Relaxed structures from a DFT study of a 6-layer stack of WSe2 in AbA BcB CaC AbA BcB CaC stacking; sites lettered from the bottom, anions in capitals

They can include metastable forms, forms that only their symmetry keeps from distorting, and reference structures, such as a clean host or a free molecule. Many lattices were held, and may come from another functional.

A free-standing sheet (12 Se and 6 W atoms), relaxed in r2SCAN+rVV10:
18
Lattice="2.8606 -1.6516 0 2.8606 1.6516 0 0 0 51" pbc="T T F"
Se 0 0 7.323
W 1.907 0 8.989
Se 0 0 10.657
Se 1.907 0 13.93
W 3.814 0 15.597
Se 1.907 0 17.265
Se 3.814 0 20.532
W 0 0 22.199
Se 3.814 0 23.867
Se 0 0 27.133
W 1.907 0 28.8
Se 0 0 30.468
Se 1.907 0 33.735
W 3.814 0 35.402
Se 1.907 0 37.07
Se 3.814 0 40.343
W 0 0 42.011
Se 3.814 0 43.678

A free-standing sheet (12 Se and 6 W atoms), relaxed in rev-vdW-DF2:
18
Lattice="2.857 -1.6495 0 2.857 1.6495 0 0 0 51" pbc="T T F"
Se 0 0 7.413
W 1.905 0 9.099
Se 0 0 10.787
Se 1.905 0 13.971
W 3.809 0 15.658
Se 1.905 0 17.347
Se 3.809 0 20.531
W 0 0 22.218
Se 3.809 0 23.907
Se 0 0 27.093
W 1.905 0 28.78
Se 0 0 30.469
Se 1.905 0 33.654
W 3.809 0 35.341
Se 1.905 0 37.03
Se 3.809 0 40.214
W 0 0 41.901
Se 3.809 0 43.588

A free-standing sheet (12 Se and 6 W atoms), relaxed in optB86b-vdW:
18
Lattice="2.855 -1.6483 0 2.855 1.6483 0 0 0 51" pbc="T T F"
Se 0 0 7.376
W 1.903 0 9.063
Se 0 0 10.752
Se 1.903 0 13.949
W 3.807 0 15.637
Se 1.903 0 17.326
Se 3.807 0 20.524
W 0 0 22.211
Se 3.807 0 23.901
Se 0 0 27.099
W 1.903 0 28.787
Se 0 0 30.477
Se 1.903 0 33.674
W 3.807 0 35.362
Se 1.903 0 37.051
Se 3.807 0 40.249
W 0 0 41.937
Se 3.807 0 43.624

A free-standing sheet (12 Se and 6 W atoms), relaxed in LDA:
18
Lattice="2.8167 -1.6262 0 2.8167 1.6262 0 0 0 51" pbc="T T F"
Se 0 0 7.759
W 1.878 0 9.429
Se 0 0 11.103
Se 1.878 0 14.18
W 3.756 0 15.851
Se 1.878 0 17.525
Se 3.756 0 20.611
W 0 0 22.282
Se 3.756 0 23.956
Se 0 0 27.044
W 1.878 0 28.716
Se 0 0 30.39
Se 1.878 0 33.475
W 3.756 0 35.147
Se 1.878 0 36.821
Se 3.756 0 39.898
W 0 0 41.57
Se 3.756 0 43.241
